Relaxed surfaces of CuAl6Os3 (P4/mmm)

Miller indices refer to the conventional cell with roughly a = 3.1 Å, c = 13.9 Å. A slab's termination, or an adsorbate's site, needn't be the most stable one. Unless it was free, the lattice is the bulk crystal's, which may come from another functional.

A (001) slab (6 Al, 1 Cu and 3 Os atoms), relaxed in r2SCAN with the first 4 atoms held:
10
Lattice="3.1292 0 0 0 3.1292 0 0 0 26.7733" pbc="T T F"
Al 1.565 1.565 11.376
Os 0 0 12.666
Al 1.565 1.565 14.071
Cu 0 0 15.48
Al 0 0 7.227
Os 1.565 1.565 8.54
Al 0 0 9.894
Al 1.565 1.565 16.851
Os 0 0 18.29
Al 1.565 1.565 19.521

A (001) slab (6 Al, 1 Cu and 3 Os atoms), relaxed in r2SCAN with the first 4 atoms held:
10
Lattice="3.1292 0 0 0 3.1292 0 0 0 26.8598" pbc="T T F"
Al 1.565 1.565 11.293
Al 0 0 12.789
Os 1.565 1.565 14.134
Al 0 0 15.48
Cu 0 0 7.288
Al 1.565 1.565 8.536
Os 0 0 10.059
Al 1.565 1.565 16.964
Os 0 0 18.306
Al 1.565 1.565 19.629

A (110) slab (30 Al, 5 Cu and 15 Os atoms), relaxed in r2SCAN:
50
Lattice="4.4254 0 0 0 13.8887 0 0 0 23.2308" pbc="T T F"
Al 0 4.144 7.085
Al 2.213 5.596 7.075
Al 2.213 8.293 7.075
Al 0 9.745 7.085
Al 0 1.432 7.217
Os 0 6.944 7.237
Al 0 12.456 7.217
Cu 2.213 0 7.267
Os 2.213 2.793 7.283
Os 2.213 11.096 7.283
Cu 0 0 9.447
Al 2.213 1.456 9.412
Os 0 2.854 9.436
Al 2.213 4.145 9.378
Al 0 5.615 9.373
Os 2.213 6.944 9.408
Al 0 8.273 9.373
Al 2.213 9.744 9.378
Os 0 11.034 9.436
Al 2.213 12.432 9.412
Cu 2.213 0 11.615
Al 0 1.452 11.615
Os 2.213 2.839 11.615
Al 0 4.149 11.615
Al 2.213 5.617 11.615
Os 0 6.944 11.615
Al 2.213 8.272 11.615
Al 0 9.739 11.615
Os 2.213 11.05 11.615
Al 0 12.437 11.615
Cu 0 0 13.784
Al 2.213 1.456 13.819
Os 0 2.854 13.795
Os 2.213 6.944 13.823
Os 0 11.034 13.795
Al 2.213 12.432 13.819
Al 2.213 4.145 13.852
Al 0 5.615 13.857
Al 0 8.273 13.857
Al 2.213 9.744 13.852
Os 2.213 2.793 15.948
Os 2.213 11.096 15.948
Cu 2.213 0 15.963
Al 0 1.432 16.014
Os 0 6.944 15.994
Al 0 12.456 16.014
Al 0 4.144 16.146
Al 0 9.745 16.146
Al 2.213 5.596 16.156
Al 2.213 8.293 16.156

A (111) slab (60 Al, 10 Cu and 30 Os atoms), relaxed in r2SCAN:
100
Lattice="4.4254 0 0 0 28.1276 0 0 0 25.3057" pbc="T T F"
Cu 0 0.13 7.538
Al 2.213 1.47 7.455
Al 0 15.579 7.559
Os 0 2.761 7.748
Os 2.213 16.897 7.733
Al 0 18.248 7.731
Al 2.213 4.123 7.758
Al 0 5.523 7.973
Al 2.213 19.648 7.961
Os 2.213 6.836 8.331
Os 0 20.932 8.344
Al 0 8.19 8.374
Al 2.213 22.285 8.392
Al 2.213 9.619 8.615
Al 0 23.689 8.622
Os 0 10.939 8.989
Os 2.213 24.995 9.007
Al 2.213 12.266 9.141
Al 0 26.326 9.172
Cu 2.213 27.743 9.227
Cu 0 13.668 9.381
Al 2.213 15.133 9.544
Al 0 1.095 9.717
Os 2.213 2.474 9.884
Os 0 16.558 9.881
Al 0 3.757 10.028
Al 2.213 17.824 10.023
Al 2.213 5.194 10.246
Al 0 19.272 10.246
Os 0 6.499 10.475
Os 2.213 20.58 10.484
Al 2.213 7.816 10.647
Al 0 21.895 10.659
Al 0 9.273 10.851
Al 2.213 23.354 10.889
Os 2.213 10.542 11.124
Os 0 24.628 11.142
Al 0 11.925 11.307
Al 2.213 26.008 11.323
Cu 2.213 13.357 11.531
Cu 0 27.413 11.605
Al 2.213 0.726 11.789
Al 0 14.792 11.771
Os 0 2.114 12.048
Os 2.213 16.161 11.998
Al 2.213 3.402 12.231
Al 0 17.458 12.228
Al 2.213 18.914 12.447
Al 0 4.849 12.461
Os 2.213 6.162 12.653
Os 0 20.225 12.653
Al 0 7.474 12.845
Al 2.213 21.537 12.858
Al 2.213 8.921 13.075
Al 0 22.993 13.078
Os 0 10.21 13.258
Os 2.213 24.29 13.308
Al 2.213 11.597 13.517
Al 0 25.659 13.534
Cu 0 13.037 13.7
Cu 2.213 27.094 13.775
Al 0 0.398 13.999
Al 2.213 14.443 13.982
Os 2.213 1.781 14.181
Os 0 15.822 14.164
Al 2.213 17.097 14.417
Al 0 3.05 14.454
Al 0 18.555 14.646
Al 2.213 4.507 14.659
Os 0 5.824 14.831
Os 2.213 19.871 14.822
Al 2.213 7.13 15.059
Al 0 21.179 15.06
Al 0 8.566 15.278
Al 2.213 22.627 15.283
Os 2.213 9.849 15.422
Os 0 23.893 15.425
Al 0 11.228 15.589
Al 2.213 25.318 15.761
Cu 0 26.783 15.925
Cu 2.213 12.708 16.078
Al 0 14.125 16.133
Al 2.213 0.057 16.164
Os 0 1.384 16.316
Os 2.213 15.455 16.299
Al 2.213 2.704 16.691
Al 0 16.762 16.684
Al 0 4.133 16.932
Al 2.213 18.166 16.914
Os 2.213 5.488 16.975
Os 0 19.519 16.962
Al 0 6.8 17.332
Al 2.213 20.803 17.345
Al 2.213 8.2 17.547
Os 0 9.563 17.558
Al 0 22.203 17.574
Os 2.213 23.553 17.573
Al 0 24.871 17.746
Cu 0 12.193 17.768
Al 2.213 10.853 17.851

A (105) slab (30 Al, 5 Cu and 15 Os atoms), relaxed in r2SCAN:
50
Lattice="3.1292 0 0 0 20.9212 0 0 0 22.7839" pbc="T T F"
Al 0 7.847 6.931
Al 1.565 1.395 7.022
Al 0 3.829 7.125
Al 1.565 10.265 7.146
Al 1.565 14.177 7.149
Os 1.565 5.902 7.251
Os 0 12.223 7.403
Cu 0 16.162 7.511
Al 1.565 18.278 7.458
Os 0 20.39 7.461
Os 0 9.696 9.142
Os 1.565 3.418 9.179
Al 0 5.501 9.165
Al 1.565 7.676 9.166
Al 0 1.344 9.275
Al 1.565 11.815 9.336
Al 1.565 20.122 9.403
Cu 0 13.937 9.456
Al 1.565 16.015 9.499
Os 0 18.1 9.545
Al 0 3.153 11.234
Os 0 7.344 11.197
Al 1.565 9.45 11.216
Al 1.565 5.317 11.277
Os 1.565 1.1 11.392
Cu 0 11.56 11.392
Al 1.565 17.804 11.507
Al 1.565 13.67 11.568
Os 0 15.776 11.587
Al 0 19.968 11.55
Os 0 5.021 13.238
Al 1.565 7.106 13.285
Cu 0 9.183 13.328
Al 1.565 2.999 13.381
Al 1.565 11.305 13.448
Al 0 0.855 13.508
Os 0 13.424 13.642
Al 1.565 15.445 13.618
Al 0 17.619 13.619
Os 1.565 19.703 13.605
Os 0 2.73 15.323
Al 1.565 4.842 15.326
Cu 0 6.959 15.272
Os 0 10.898 15.381
Os 1.565 17.219 15.533
Al 1.565 8.944 15.635
Al 1.565 12.855 15.638
Al 0 19.291 15.659
Al 1.565 0.804 15.762
Al 0 15.273 15.853
